Relaxed structures: P-62m TaN(10-11) on F-43m BN(100)

2 cells of TaN(10-11) on 8 of BN(100), with [1-210] along [01-1]; the film is strained by −1.7% and −4.6% in the plane and +2.2% along its normal. The learned potential PET-MAD placed the film on the substrate, for up to three pairs of terminations. DFT then relaxed up to 6 Å on each side of the interface, with the rest of the substrate held and the rest of the film rigid, and the same atoms of each slab alone.

The interface (64 B, 94 N and 30 Ta atoms), relaxed in r2SCAN+rVV10:
188
Lattice="0 5.1061 0 -10.2122 0 0 0 0 40.32" pbc="T T F"
N -7.662 1.281 6.624
N -2.555 1.281 6.624
N -5.109 3.834 6.624
N -0.002 3.834 6.624
B -8.655 1.277 7.577
B -6.669 1.278 7.577
B -3.549 1.277 7.577
B -1.563 1.278 7.577
B -9.222 3.831 7.577
B -6.102 3.83 7.577
B -4.116 3.831 7.577
B -0.996 3.83 7.577
N -8.936 0 8.403
N -6.384 0 8.403
N -3.83 0 8.403
N -1.278 0 8.403
N -8.937 2.553 8.403
N -6.383 2.553 8.403
N -3.831 2.553 8.403
N -1.277 2.553 8.403
B -5.106 0.021 9.327
B 0 0.021 9.327
B -5.106 2.533 9.327
B 0 2.533 9.327
B -7.659 2.574 9.327
B -2.553 2.574 9.327
B -7.659 5.086 9.327
B -2.553 5.086 9.327
N -7.66 1.277 10.207
N -5.107 1.276 10.217
N -2.554 1.277 10.207
N -0.001 1.276 10.217
N -7.66 3.829 10.217
N -5.107 3.83 10.207
N -2.554 3.829 10.217
N -0.001 3.83 10.207
B -8.936 1.276 11.117
B -6.383 1.276 11.117
B -3.83 1.276 11.117
B -1.276 1.276 11.117
B -8.936 3.83 11.117
B -6.383 3.83 11.117
B -3.83 3.83 11.117
B -1.276 3.83 11.117
N -8.936 0 12.02
N -6.383 0 12.02
N -3.83 0 12.02
N -1.276 0 12.02
N -8.936 2.553 12.02
N -6.383 2.553 12.02
N -3.83 2.553 12.02
N -1.276 2.553 12.02
B -7.659 0 12.922
B -5.106 0 12.922
B -2.553 0 12.922
B 0 0 12.922
B -7.659 2.553 12.922
B -5.106 2.553 12.922
B -2.553 2.553 12.922
B 0 2.553 12.922
N -7.659 1.276 13.825
N -5.106 1.276 13.825
N -2.553 1.276 13.825
N 0 1.276 13.825
N -7.659 3.83 13.825
N -5.106 3.83 13.825
N -2.553 3.83 13.825
N 0 3.83 13.825
B -8.936 1.276 14.727
B -6.383 1.276 14.727
B -3.83 1.276 14.727
B -1.276 1.276 14.727
B -8.936 3.83 14.727
B -6.383 3.83 14.727
B -3.83 3.83 14.727
B -1.276 3.83 14.727
N -8.936 0 15.63
N -6.383 0 15.63
N -3.83 0 15.63
N -1.276 0 15.63
N -8.936 2.553 15.63
N -6.383 2.553 15.63
N -3.83 2.553 15.63
N -1.276 2.553 15.63
B -7.659 0 16.533
B -5.106 0 16.533
B -2.553 0 16.533
B 0 0 16.533
B -7.659 2.553 16.533
B -5.106 2.553 16.533
B -2.553 2.553 16.533
B 0 2.553 16.533
N -7.665 1.268 17.431
N -5.107 1.269 17.443
N -2.556 1.279 17.426
N 0.001 1.278 17.435
N -10.21 3.835 17.438
N -7.66 3.829 17.432
N -5.108 3.825 17.444
N -2.556 3.835 17.427
B -8.925 1.272 18.332
B -6.401 1.259 18.337
B -3.817 1.279 18.345
B -1.293 1.288 18.32
B -8.925 3.832 18.341
B -6.392 3.805 18.346
B -1.292 3.85 18.33
B -3.82 3.828 18.35
N -1.287 0.026 19.221
N -6.391 2.529 19.218
N -8.932 2.563 19.221
N -1.3 2.579 19.227
N -3.803 2.563 19.271
N -8.922 5.095 19.264
N -6.406 5.055 19.266
N -3.826 5.091 19.25
B -0.029 2.488 20.007
B -10.196 0.121 20.069
B -5.139 0.1 20.063
B -5.088 2.45 20.074
B -7.664 2.521 20.193
B -2.536 2.567 20.24
B -2.555 5.084 20.206
B -7.669 5.094 20.258
N -0.023 1.379 20.907
N -5.076 1.245 20.96
N -7.615 1.282 21.107
N -2.444 3.832 21.094
N -2.554 1.211 21.212
N -7.713 3.741 21.172
Ta -1.012 0.001 22.215
Ta -6.13 2.571 22.194
Ta -9.235 2.385 22.421
Ta -4.187 0.01 22.453
N -9.336 0.426 22.842
N -4.285 3.138 22.799
Ta -2.404 2.562 22.975
Ta -7.428 5.059 22.996
N -0.536 3.426 23.442
N -5.657 0.927 23.562
N -1.332 0.985 24.071
N -6.439 3.542 24.132
Ta -4.734 2.493 24.699
Ta -9.838 5.006 24.707
Ta -2.751 5.062 25.041
N -7.869 0.484 25.096
Ta -7.857 2.496 25.059
N -2.758 3.051 25.07
Ta -0.8 2.482 25.446
Ta -5.907 5.051 25.485
N -4.16 0.943 26.076
N -9.273 3.481 26.081
N -10.053 0.955 26.584
N -4.941 3.511 26.589
Ta -3.204 2.488 27.152
Ta -8.315 5.036 27.161
N -6.371 0.483 27.568
Ta -6.35 2.483 27.563
N -1.265 3.036 27.568
Ta -1.244 5.037 27.563
Ta -9.508 2.49 27.983
Ta -4.402 5.043 27.983
N -2.653 0.943 28.551
N -7.759 3.496 28.551
N -8.549 0.948 29.074
N -3.443 3.501 29.074
Ta -1.701 2.49 29.654
Ta -6.807 5.043 29.654
N -4.857 0.476 30.068
Ta -4.833 2.473 30.075
N -9.963 3.029 30.068
Ta -9.939 5.026 30.075
Ta -8.006 2.492 30.464
Ta -2.9 5.045 30.464
N -1.159 0.943 31.041
N -6.265 3.496 31.041
N -7.062 0.941 31.542
N -1.956 3.494 31.542
Ta -0.13 2.503 32.172
Ta -5.236 5.057 32.172
Ta -3.401 2.487 32.555
Ta -8.507 5.04 32.555
N -3.31 0.5 32.657
N -8.416 3.053 32.657
Ta -6.45 2.514 32.85
Ta -1.344 5.067 32.85
N -9.942 0.885 33.475
N -4.836 3.438 33.475

The strained slab of P-62m TaN(10-11) alone (30 N and 30 Ta atoms), relaxed in r2SCAN+rVV10:
60
Lattice="0 5.1061 0 -10.2122 0 0 0 0 25.6" pbc="T T F"
N -2.779 0.295 6.906
N -7.885 2.848 6.906
Ta -6.284 1.907 7.493
Ta -1.178 4.46 7.493
Ta -9.328 1.886 7.843
N -4.297 2.446 7.787
Ta -4.222 4.439 7.843
N -9.403 4.999 7.787
Ta -2.358 1.895 8.18
Ta -7.464 4.448 8.18
N -5.663 0.334 8.848
N -0.557 2.888 8.848
N -1.355 0.344 9.323
N -6.461 2.897 9.323
Ta -4.714 1.879 9.897
Ta -9.82 4.433 9.897
Ta -7.867 1.867 10.308
N -2.759 2.416 10.309
Ta -2.761 4.42 10.308
N -7.865 4.969 10.309
Ta -0.81 1.878 10.716
Ta -5.916 4.431 10.716
N -4.177 0.334 11.304
N -9.283 2.887 11.304
N -10.054 0.341 11.811
N -4.947 2.894 11.811
Ta -3.215 1.871 12.384
Ta -8.321 4.424 12.384
Ta -6.354 1.868 12.795
N -1.269 2.42 12.8
Ta -1.248 4.421 12.795
N -6.375 4.973 12.8
Ta -9.511 1.875 13.215
Ta -4.405 4.428 13.215
N -2.657 0.328 13.783
N -7.763 2.881 13.783
N -8.552 0.332 14.306
N -3.446 2.885 14.306
Ta -1.704 1.874 14.887
Ta -6.81 4.428 14.887
Ta -4.836 1.858 15.308
N -9.966 2.414 15.3
Ta -9.942 4.411 15.308
N -4.86 4.967 15.3
Ta -8.009 1.876 15.696
Ta -2.903 4.429 15.696
N -1.162 0.328 16.273
N -6.268 2.881 16.273
N -7.066 0.325 16.774
N -1.96 2.878 16.774
Ta -0.133 1.888 17.404
Ta -5.239 4.441 17.404
Ta -3.405 1.871 17.788
Ta -8.511 4.424 17.788
N -8.42 2.438 17.889
N -3.314 4.991 17.889
Ta -6.454 1.898 18.082
Ta -1.347 4.451 18.082
N -9.946 0.27 18.707
N -4.84 2.823 18.707
